Relaxed structures from a DFT study of SiH3SiH adsorbed on Sc/Si-terminated ScSi(010) (axes c < a < b)

They can include metastable forms and reference structures, such as a clean host or a free molecule. Learned potentials proposed many of the starting structures, and made any amorphous part.

A slab (H4Sc32Si34), relaxed in rev-vdW-DF2 with the first 32 atoms held:
70
Lattice="10.8048 0 0 -0.896 10.7675 0 0 0 25" pbc="T T F"
Sc 0.619 0.673 6
Sc 6.022 0.673 6
Sc 3.096 3.365 6
Sc 8.499 3.365 6
Sc 0.171 6.057 6
Sc 5.574 6.057 6
Sc 2.648 8.749 6
Sc 8.051 8.749 6
Si 3.321 0.673 6.562
Si 8.723 0.673 6.562
Si 0.395 3.365 6.562
Si 5.798 3.365 6.562
Si 2.873 6.057 6.562
Si 8.275 6.057 6.562
Si -0.053 8.749 6.562
Si 5.35 8.749 6.562
Si 4.559 2.019 8.182
Si 9.961 2.019 8.182
Si 1.634 4.711 8.182
Si 7.036 4.711 8.182
Si 4.111 7.403 8.182
Si 9.514 7.403 8.182
Si 1.186 10.095 8.182
Si 6.588 10.095 8.182
Sc 1.858 2.019 8.744
Sc 7.26 2.019 8.744
Sc 4.335 4.711 8.744
Sc 9.738 4.711 8.744
Sc 1.41 7.403 8.744
Sc 6.812 7.403 8.744
Sc 3.887 10.095 8.744
Sc 9.289 10.095 8.744
Sc 4.568 2.011 10.943
Sc 9.97 2.007 10.93
Sc 1.622 4.707 10.931
Sc 7.044 4.708 10.949
Sc 4.098 7.415 10.928
Sc 1.185 10.089 10.935
Sc 6.583 10.11 10.941
Sc 9.518 7.392 10.951
Si 1.87 2.018 11.493
Si 7.265 2.025 11.514
Si 4.299 4.688 11.469
Si 9.741 4.703 11.511
Si 1.402 7.398 11.506
Si 6.83 7.447 11.473
Si 3.889 10.106 11.512
Si 9.286 10.08 11.504
Si 5.553 6.08 12.942
Si 8.533 3.333 13.135
Si 3.103 3.354 13.144
Si 2.637 8.756 13.138
Si 0.63 0.662 13.154
Si 6.026 0.693 13.167
Si 0.17 6.046 13.162
Si 8.053 8.736 13.16
Sc 3.324 0.679 13.599
Sc 8.736 0.659 13.587
Sc 0.412 3.349 13.585
Sc 2.901 6.061 13.647
Sc -0.06 8.741 13.6
Sc 5.339 8.731 13.644
Sc 5.869 3.477 13.717
Sc 8.208 5.976 13.711
Si 5.218 6.515 15.307
H 3.813 5.794 15.503
H 5.836 3.498 15.704
H 8.097 6.013 15.696
Si 6.835 4.868 15.831
H 7.147 4.61 17.27

A slab (H4Sc32Si34), relaxed in rev-vdW-DF2 with the first 32 atoms held:
70
Lattice="10.8048 0 0 -0.896 10.7675 0 0 0 25" pbc="T T F"
Sc 0.619 0.673 6
Sc 6.022 0.673 6
Sc 3.096 3.365 6
Sc 8.499 3.365 6
Sc 0.171 6.057 6
Sc 5.574 6.057 6
Sc 2.648 8.749 6
Sc 8.051 8.749 6
Si 3.321 0.673 6.562
Si 8.723 0.673 6.562
Si 0.395 3.365 6.562
Si 5.798 3.365 6.562
Si 2.873 6.057 6.562
Si 8.275 6.057 6.562
Si -0.053 8.749 6.562
Si 5.35 8.749 6.562
Si 4.559 2.019 8.182
Si 9.961 2.019 8.182
Si 1.634 4.711 8.182
Si 7.036 4.711 8.182
Si 4.111 7.403 8.182
Si 9.514 7.403 8.182
Si 1.186 10.095 8.182
Si 6.588 10.095 8.182
Sc 1.858 2.019 8.744
Sc 7.26 2.019 8.744
Sc 4.335 4.711 8.744
Sc 9.738 4.711 8.744
Sc 1.41 7.403 8.744
Sc 6.812 7.403 8.744
Sc 3.887 10.095 8.744
Sc 9.289 10.095 8.744
Sc 4.569 2.018 10.939
Sc 9.966 2.031 10.941
Sc 1.631 4.721 10.939
Sc 7.037 4.692 10.94
Sc 4.095 7.399 10.938
Sc 9.512 7.404 10.948
Sc 1.199 10.101 10.936
Sc 6.59 10.096 10.946
Si 1.864 2.025 11.486
Si 7.272 2.011 11.517
Si 4.334 4.71 11.484
Si 9.736 4.715 11.512
Si 1.4 7.411 11.511
Si 6.791 7.377 11.476
Si 3.892 10.094 11.508
Si 9.328 10.131 11.454
Si 8.051 8.759 12.979
Si 0.64 0.694 13.122
Si 5.556 6.033 13.148
Si 6.03 0.672 13.16
Si 3.098 3.368 13.15
Si 8.504 3.351 13.172
Si 0.168 6.068 13.162
Si 2.637 8.752 13.157
Sc 3.319 0.682 13.581
Sc 0.403 3.365 13.584
Sc 5.793 3.368 13.582
Sc 2.878 6.053 13.582
Sc 8.254 6.073 13.626
Sc 5.362 8.726 13.629
Sc 8.762 0.619 13.66
Sc -0.088 8.79 13.656
Si 7.619 8.155 15.276
H 9.562 0.616 15.625
H 6.168 8.753 15.57
H -0.349 9.511 15.677
Si 8.987 9.901 16
H 9.127 10.087 17.483

A slab (H4Sc32Si34), relaxed in rev-vdW-DF2 with the first 32 atoms held:
70
Lattice="10.8048 0 0 -0.896 10.7675 0 0 0 25" pbc="T T F"
Sc 0.619 0.673 6
Sc 6.022 0.673 6
Sc 3.096 3.365 6
Sc 8.499 3.365 6
Sc 0.171 6.057 6
Sc 5.574 6.057 6
Sc 2.648 8.749 6
Sc 8.051 8.749 6
Si 3.321 0.673 6.562
Si 8.723 0.673 6.562
Si 0.395 3.365 6.562
Si 5.798 3.365 6.562
Si 2.873 6.057 6.562
Si 8.275 6.057 6.562
Si -0.053 8.749 6.562
Si 5.35 8.749 6.562
Si 4.559 2.019 8.182
Si 9.961 2.019 8.182
Si 1.634 4.711 8.182
Si 7.036 4.711 8.182
Si 4.111 7.403 8.182
Si 9.514 7.403 8.182
Si 1.186 10.095 8.182
Si 6.588 10.095 8.182
Sc 1.858 2.019 8.744
Sc 7.26 2.019 8.744
Sc 4.335 4.711 8.744
Sc 9.738 4.711 8.744
Sc 1.41 7.403 8.744
Sc 6.812 7.403 8.744
Sc 3.887 10.095 8.744
Sc 9.289 10.095 8.744
Sc 4.566 2.027 10.932
Sc 9.95 2.001 10.944
Sc 1.645 4.718 10.938
Sc 7.058 4.713 10.935
Sc 4.111 7.429 10.935
Sc 9.516 7.389 10.934
Sc 1.171 10.08 10.949
Sc 6.575 10.093 10.933
Si 1.825 1.981 11.48
Si 7.255 2.021 11.505
Si 4.367 4.75 11.463
Si 9.75 4.7 11.51
Si 1.415 7.399 11.512
Si 6.814 7.403 11.481
Si 3.872 10.105 11.515
Si 9.282 10.084 11.487
Si 3.123 3.389 12.96
Si 6.016 0.676 13.145
Si 5.595 6.08 13.138
Si 8.047 8.741 13.147
Si 0.578 0.625 13.176
Si 8.498 3.362 13.157
Si 0.178 6.048 13.151
Si 2.646 8.758 13.169
Sc 8.714 0.66 13.582
Sc 0.428 3.319 13.643
Sc 5.776 3.387 13.635
Sc 2.904 6.039 13.642
Sc 8.273 6.06 13.584
Sc -0.062 8.738 13.589
Sc 5.356 8.746 13.584
Sc 3.284 0.738 13.658
Si 3.443 3.916 15.32
H 4.867 3.245 15.518
H 2.922 0.757 15.589
H 0.61 3.04 15.58
Si 1.964 2.097 15.703
H 1.594 1.736 17.111

A slab (H4Sc32Si34), relaxed in rev-vdW-DF2 with the first 32 atoms held:
70
Lattice="10.8048 0 0 -0.896 10.7675 0 0 0 25" pbc="T T F"
Sc 0.619 0.673 6
Sc 6.022 0.673 6
Sc 3.096 3.365 6
Sc 8.499 3.365 6
Sc 0.171 6.057 6
Sc 5.574 6.057 6
Sc 2.648 8.749 6
Sc 8.051 8.749 6
Si 3.321 0.673 6.562
Si 8.723 0.673 6.562
Si 0.395 3.365 6.562
Si 5.798 3.365 6.562
Si 2.873 6.057 6.562
Si 8.275 6.057 6.562
Si -0.053 8.749 6.562
Si 5.35 8.749 6.562
Si 4.559 2.019 8.182
Si 9.961 2.019 8.182
Si 1.634 4.711 8.182
Si 7.036 4.711 8.182
Si 4.111 7.403 8.182
Si 9.514 7.403 8.182
Si 1.186 10.095 8.182
Si 6.588 10.095 8.182
Sc 1.858 2.019 8.744
Sc 7.26 2.019 8.744
Sc 4.335 4.711 8.744
Sc 9.738 4.711 8.744
Sc 1.41 7.403 8.744
Sc 6.812 7.403 8.744
Sc 3.887 10.095 8.744
Sc 9.289 10.095 8.744
Sc 4.558 2.02 10.948
Sc 9.945 2.015 10.938
Sc 1.636 4.713 10.946
Sc 7.05 4.718 10.936
Sc 4.115 7.415 10.941
Sc 9.524 7.403 10.939
Sc 1.187 10.076 10.94
Sc 6.585 10.105 10.939
Si 1.836 1.994 11.476
Si 7.251 2.027 11.511
Si 4.374 4.748 11.453
Si 9.743 4.711 11.508
Si 1.422 7.396 11.517
Si 6.818 7.409 11.485
Si 3.885 10.1 11.512
Si 9.289 10.094 11.483
Si 3.097 3.377 12.979
Si 0.602 0.65 13.148
Si 5.595 6.078 13.121
Si 6.019 0.685 13.162
Si 8.488 3.369 13.157
Si 0.18 6.057 13.16
Si 2.654 8.736 13.172
Si 8.053 8.752 13.15
Sc 3.3 0.691 13.627
Sc 8.728 0.67 13.582
Sc 0.408 3.343 13.629
Sc 8.273 6.067 13.581
Sc 5.358 8.749 13.584
Sc -0.057 8.753 13.582
Sc 5.763 3.407 13.656
Sc 2.912 6.004 13.66
Si 2.665 2.775 15.276
H 1.213 3.369 15.571
H 3.716 6.002 15.624
H 5.5 4.132 15.678
Si 4.031 4.52 16.002
H 4.168 4.708 17.486
